Relaxed point defects in YCu2Zn9 (I41/amd)

Each is one defect in a periodic cell, named by the atoms that it adds and removes. Nearby atoms may have rearranged, and its site needn't be the most stable one. Unless it was free, the lattice is the bulk crystal's, which may come from another functional.

One Y vacancy (Cu12Y5Zn54), relaxed in r2SCAN:
71
Lattice="0 10.3373 0 5.1687 -5.1687 9.9034 20.6746 0 19.8068" pbc="T T T"
Zn 1.255 0.5 1.21
Zn 1.255 4.669 1.21
Zn 2.086 6.488 2.828
Zn 2.086 9.018 2.828
Zn 2.119 1.33 3.744
Zn 2.119 3.838 3.744
Zn 3.915 -0.481 4.532
Zn 3.915 5.649 4.532
Zn 5.169 7.753 5.777
Cu 5.169 0.034 6.642
Cu 5.169 5.135 6.642
Zn 7.272 6.499 7.022
Zn 7.272 9.007 7.022
Zn 5.169 2.584 7.449
Cu 7.801 2.584 8.236
Zn 6.434 0.499 8.726
Zn 6.434 4.67 8.726
Y 5.169 -2.584 9.071
Zn 8.192 -1.331 9.447
Zn 8.192 6.5 9.447
Zn 8.253 1.329 10.344
Zn 8.253 3.839 10.344
Zn 10.337 7.753 10.729
Cu 7.839 -2.584 11.571
Zn 9.084 -0.439 12.011
Zn 11.591 -0.439 12.011
Zn 9.084 5.607 12.011
Zn 11.591 5.607 12.011
Y 10.337 2.584 12.387
Zn 13.387 6.499 13.647
Zn 13.387 9.007 13.647
Y 10.337 -2.584 14.016
Zn 11.591 0.481 14.436
Zn 11.591 4.688 14.436
Cu 12.956 2.584 14.815
Zn 14.249 0.472 15.297
Zn 14.249 4.696 15.297
Y 15.506 7.753 15.68
Zn 12.449 -3.842 16.064
Zn 12.449 -1.327 16.064
Y 15.506 2.584 17.345
Zn 14.252 -0.465 17.714
Zn 16.76 -0.465 17.714
Zn 14.252 5.634 17.714
Zn 16.76 5.634 17.714
Cu 18.042 7.753 18.14
Zn 19.409 5.667 18.629
Zn 19.409 9.839 18.629
Zn 15.506 -2.584 18.98
Zn 17.652 1.331 19.35
Zn 17.652 3.838 19.35
Cu 15.506 0.086 19.79
Cu 15.506 5.083 19.79
Zn 17.59 -1.329 20.247
Zn 17.59 6.498 20.247
Zn 19.42 0.5 21.017
Zn 19.42 4.669 21.017
Cu 18.005 2.584 21.474
Zn 20.675 2.584 22.284
Zn 18.589 -3.85 22.635
Zn 18.589 -1.319 22.635
Cu 20.675 0.048 23.125
Cu 20.675 5.12 23.125
Zn 20.675 -2.584 23.912
Cu 23.225 7.753 24.718
Zn 21.932 -0.472 25.2
Zn 21.932 5.641 25.2
Zn 23.731 1.327 25.967
Zn 23.731 3.842 25.967
Zn 23.74 -3.838 26.828
Zn 23.74 -1.331 26.828

One Cu vacancy (Cu11Y6Zn54), relaxed in r2SCAN:
71
Lattice="0 10.3373 0 5.1687 -5.1687 9.9034 20.6746 0 19.8068" pbc="T T T"
Zn 1.226 0.466 1.243
Zn 2.101 6.508 2.85
Zn 2.019 9.035 2.871
Zn 2.019 1.303 3.731
Zn 2.101 3.83 3.752
Zn 3.891 -0.472 4.495
Zn 3.905 5.661 4.508
Zn 5.169 7.774 5.775
Cu 5.169 0.027 6.575
Cu 5.169 5.18 6.599
Zn 7.282 6.507 7.045
Zn 7.268 9.019 7.041
Zn 5.169 2.595 7.42
Cu 7.753 2.584 8.253
Zn 6.423 0.474 8.687
Zn 6.431 4.701 8.694
Y 5.169 -2.609 9.101
Zn 8.224 -1.339 9.461
Zn 8.238 6.487 9.465
Cu 10.337 5.142 9.931
Cu 10.337 10.326 9.906
Zn 8.231 1.322 10.348
Zn 8.208 3.837 10.367
Zn 10.337 7.732 10.731
Zn 6.425 -0.469 11.106
Cu 7.726 -2.596 11.561
Zn 9.074 -0.492 11.997
Zn 11.601 -0.492 11.997
Zn 9.06 5.64 12.011
Zn 11.615 5.64 12.011
Y 10.337 2.56 12.375
Zn 13.487 6.471 13.634
Zn 13.405 8.998 13.655
Y 10.337 -2.56 14.034
Zn 11.601 0.492 14.412
Zn 11.615 4.697 14.399
Cu 12.949 2.596 14.848
Zn 14.25 0.469 15.303
Zn 14.28 4.702 15.262
Y 15.506 7.772 15.714
Zn 12.466 -3.837 16.042
Zn 12.444 -1.322 16.062
Y 15.506 2.609 17.308
Zn 14.251 -0.474 17.722
Zn 16.761 -0.474 17.722
Zn 14.244 5.636 17.715
Zn 16.768 5.636 17.715
Cu 18.09 7.753 18.156
Zn 19.412 9.87 18.597
Zn 15.506 -2.595 18.989
Zn 17.606 1.319 19.368
Zn 17.619 3.83 19.364
Zn 17.635 -1.331 20.27
Zn 17.613 6.49 20.251
Y 20.675 7.734 20.599
Zn 19.418 4.7 21.01
Zn 19.449 0.466 21.05
Cu 18.118 2.573 21.464
Zn 20.675 2.584 22.277
Zn 18.574 -3.83 22.657
Zn 18.656 -1.303 22.678
Cu 20.675 5.169 23.108
Zn 20.675 -2.584 23.939
Cu 23.232 -2.573 24.752
Zn 21.901 -0.466 25.166
Zn 21.931 5.637 25.206
Zn 23.714 1.331 25.946
Zn 23.737 3.847 25.965
Zn 23.744 -1.319 26.847
Zn 23.73 -3.83 26.852
Zn 24.588 0.474 28.494

One Zn vacancy (Cu12Y6Zn53), relaxed in r2SCAN:
71
Lattice="0 10.3373 0 5.1687 -5.1687 9.9034 20.6746 0 19.8068" pbc="T T T"
Zn 2.113 6.509 2.845
Zn 2.079 9.065 2.82
Zn 2.108 1.324 3.727
Zn 2.101 3.843 3.748
Zn 3.905 -0.478 4.498
Zn 3.903 5.655 4.502
Cu 2.583 7.754 4.944
Zn 5.174 7.75 5.775
Cu 5.168 0.007 6.587
Cu 5.168 5.182 6.597
Zn 7.268 9.017 7.032
Zn 7.279 6.501 7.068
Zn 5.16 2.584 7.423
Cu 7.722 2.589 8.264
Zn 6.419 0.467 8.697
Zn 6.395 4.714 8.749
Y 5.161 -2.578 9.063
Zn 8.198 -1.382 9.447
Zn 8.169 6.437 9.523
Cu 10.328 5.153 9.912
Cu 10.323 10.266 9.891
Zn 8.238 1.313 10.339
Zn 8.184 3.862 10.355
Zn 10.334 7.728 10.726
Zn 6.431 -0.49 11.11
Cu 7.752 -2.589 11.569
Zn 9.095 -0.464 12.013
Zn 11.609 -0.503 11.986
Zn 9.062 5.643 11.992
Zn 11.608 5.656 11.991
Y 10.335 2.613 12.372
Zn 13.408 6.504 13.648
Zn 13.4 9.017 13.648
Y 10.339 -2.594 14.015
Zn 11.591 0.472 14.398
Zn 11.6 4.704 14.392
Cu 12.924 2.593 14.842
Zn 14.242 0.481 15.306
Zn 14.251 4.701 15.299
Y 15.509 7.752 15.678
Zn 12.439 -3.84 16.061
Zn 12.437 -1.327 16.058
Y 15.508 2.593 17.311
Zn 14.238 -0.48 17.721
Zn 16.76 -0.474 17.713
Zn 14.232 5.639 17.718
Zn 16.752 5.639 17.708
Cu 18.07 7.752 18.155
Zn 15.487 -2.601 18.986
Zn 17.615 1.306 19.376
Zn 17.624 3.827 19.352
Zn 17.59 6.481 20.238
Zn 17.615 -1.333 20.255
Y 20.667 7.719 20.617
Zn 19.559 0.453 20.977
Zn 19.419 4.706 21.008
Cu 18.177 2.565 21.436
Zn 20.696 2.57 22.281
Zn 18.605 -1.304 22.646
Zn 18.55 -3.832 22.656
Cu 20.695 0.047 23.093
Cu 20.673 5.201 23.105
Zn 20.686 -2.554 23.914
Zn 21.934 -0.47 25.191
Zn 21.929 5.652 25.206
Zn 23.733 1.328 25.961
Zn 23.737 3.841 25.965
Zn 23.734 -1.321 26.839
Zn 23.727 -3.839 26.859
Zn 24.579 0.482 28.492
Zn 24.588 4.685 28.507
